Relaxed point defects in Bi2Se2S (Pnma)

Each is one defect in a periodic cell, named by the atoms that it adds and removes. Nearby atoms may have rearranged, and its site needn't be the most stable one. Unless it was free, the lattice is the bulk crystal's, which may come from another functional.

Se in place of one Bi atom (Bi23S12Se25, charge +1), loosely relaxed in r2SCAN+rVV10:
60
Lattice="0 0 11.3778 11.6411 0 0 0 12.2486 0" pbc="T T T"
Bi 7.675 7.145 0.347
Bi 7.717 3.111 0.502
Bi 7.72 11.186 0.494
S 1.387 3.078 0.613
S 1.36 7.114 0.61
S 1.377 11.161 0.615
Se 5.18 3.016 1.489
Se 5.16 7.144 1.477
Se 5.18 11.288 1.472
Bi 0.2 1.01 1.906
Bi 0.125 5.081 1.858
Bi 0.117 9.173 1.857
Se 8.424 1.015 2.315
Se 8.353 5.146 2.309
Se 8.353 9.145 2.303
Se 2.599 1.019 3.421
Se 2.537 5.12 3.431
Se 2.536 9.164 3.421
Bi 5.958 1.038 3.754
Bi 5.906 5.122 3.807
Bi 5.911 9.196 3.803
Se 11.019 3.051 4.168
Se 10.98 7.146 4.224
Se 11.016 11.229 4.164
S 7.216 3.116 5.011
S 7.214 11.221 5.014
S 7.098 7.168 5.077
Bi 1.869 3.059 5.271
Bi 1.837 7.143 5.293
Bi 1.867 11.22 5.261
Bi 9.797 1.026 6.091
Bi 9.766 5.116 6.115
Bi 9.763 9.187 6.122
S 4.516 0.989 6.278
S 4.386 5.012 6.372
S 4.389 9.217 6.365
Se 0.621 1.019 7.231
Se 0.616 5.091 7.244
Se 0.615 9.207 7.251
Bi 5.799 3.052 7.445
Bi 5.801 11.191 7.437
Bi 5.582 7.125 7.646
Se 9.053 3.039 7.967
Se 9.039 7.146 7.963
Se 9.049 11.258 7.972
Se 3.364 2.86 9.133
Se 3.355 11.425 9.149
Se 3.198 7.143 9.155
Bi 11.451 3.064 9.536
Bi 11.471 7.155 9.485
Bi 11.449 11.254 9.54
Se 6.501 1.013 9.798
Se 6.432 5.091 9.854
Se 6.426 9.183 9.85
Se 4.231 1 10.536
S 10.223 1.051 10.799
S 10.208 5.127 10.767
S 10.208 9.206 10.764
Bi 3.969 5.048 11.036
Bi 3.969 9.21 11.047

Bi in place of one S atom (Bi25S11Se24, charge -1), relaxed in r2SCAN+rVV10:
60
Lattice="0 0 11.3778 11.6411 0 0 0 12.2486 0" pbc="T T T"
Bi 7.696 7.145 0.441
Bi 7.725 3.049 0.457
Bi 7.714 11.233 0.46
S 1.353 3.06 0.592
S 1.345 7.115 0.592
S 1.337 11.185 0.604
Se 5.223 3.058 1.595
Se 5.219 11.242 1.6
Se 5.238 7.157 1.656
Bi 0.013 1 1.819
Bi 0.093 5.09 1.839
Bi 0.085 9.161 1.84
Se 8.553 1.014 2.248
Se 8.434 5.098 2.32
Se 8.431 9.186 2.329
Se 2.457 1.021 3.314
Se 2.544 9.173 3.342
Se 2.561 5.108 3.353
Bi 6.001 5.119 3.837
Bi 6.005 9.184 3.829
Bi 5.958 1.041 3.854
Se 10.93 3.063 4.111
Se 11.02 7.142 4.148
Se 10.92 11.22 4.095
S 7.258 3.105 5.092
S 7.23 7.165 5.123
S 7.238 11.25 5.093
Bi 1.806 3.065 5.175
Bi 1.883 7.139 5.216
Bi 1.789 11.21 5.159
Bi 9.719 1.038 6.074
Bi 9.749 5.112 6.076
Bi 9.744 9.186 6.089
S 4.437 5.102 6.332
S 4.416 9.105 6.317
Bi 4.135 0.998 6.361
Se 0.599 1.018 7.119
Se 0.63 5.12 7.159
Se 0.622 9.179 7.158
Bi 5.811 3.152 7.596
Bi 5.63 7.119 7.596
Bi 5.788 11.077 7.558
Se 9.121 3.075 7.949
Se 9.074 7.145 7.963
Se 9.114 11.229 7.951
Se 3.296 11.193 9.15
Se 3.315 3.109 9.16
Se 3.229 7.143 9.162
Bi 11.498 7.161 9.448
Bi 11.582 3.093 9.464
Bi 11.561 11.233 9.453
Se 6.483 1.008 9.895
Se 6.442 5.144 9.988
Se 6.433 9.137 9.982
S 10.3 1.054 10.635
S 10.256 5.116 10.716
S 10.247 9.222 10.711
Bi 3.986 1.01 10.98
Bi 3.93 9.171 11.045
Bi 3.939 5.096 11.068

Bi in place of one Se atom (Bi25S12Se23, charge -1), loosely relaxed in r2SCAN+rVV10:
60
Lattice="0 0 11.3778 11.6411 0 0 0 12.2486 0" pbc="T T T"
Bi 7.762 3.083 0.387
Bi 7.709 7.147 0.412
Bi 7.762 11.207 0.388
S 1.337 3.073 0.598
S 1.342 7.115 0.608
S 1.339 11.155 0.605
Se 5.258 3.065 1.516
Se 5.2 7.148 1.515
Se 5.257 11.243 1.515
Bi 0.073 1.005 1.896
Bi 0.094 5.099 1.862
Bi 0.095 9.159 1.862
Se 8.474 1.014 2.243
Se 8.397 5.109 2.296
Se 8.389 9.176 2.294
Bi 2.818 1.011 3.217
Se 2.543 5.15 3.407
Se 2.541 9.135 3.415
Bi 6.048 1.045 3.812
Bi 5.948 5.129 3.813
Bi 5.942 9.209 3.816
Se 11.048 3.065 4.193
Se 10.984 7.141 4.194
Se 11.051 11.218 4.195
S 7.208 3.149 5.081
S 7.171 7.174 5.072
S 7.214 11.187 5.084
Bi 1.95 3.069 5.237
Bi 1.952 11.206 5.246
Bi 1.837 7.134 5.283
Bi 9.825 1.029 6.113
Bi 9.734 5.103 6.123
Bi 9.735 9.205 6.12
S 4.519 0.991 6.329
S 4.431 5.072 6.317
S 4.415 9.169 6.322
Se 0.649 1.022 7.243
Se 0.546 5.173 7.299
Se 0.55 9.133 7.289
Bi 5.699 3.052 7.587
Bi 5.644 7.124 7.572
Bi 5.696 11.192 7.577
Se 9.058 3.048 7.963
Se 8.979 7.151 7.97
Se 9.064 11.248 7.963
Se 3.247 3.066 9.098
Se 3.208 7.148 9.118
Se 3.247 11.233 9.106
Bi 11.431 7.156 9.435
Bi 11.503 3.084 9.483
Bi 11.501 11.232 9.48
Se 6.469 1.018 9.854
Se 6.426 5.107 9.864
Se 6.429 9.17 9.867
S 10.259 1.044 10.698
S 10.196 5.097 10.773
S 10.191 9.243 10.774
Bi 3.973 1.023 10.955
Bi 3.929 5.099 10.981
Bi 3.932 9.189 10.982
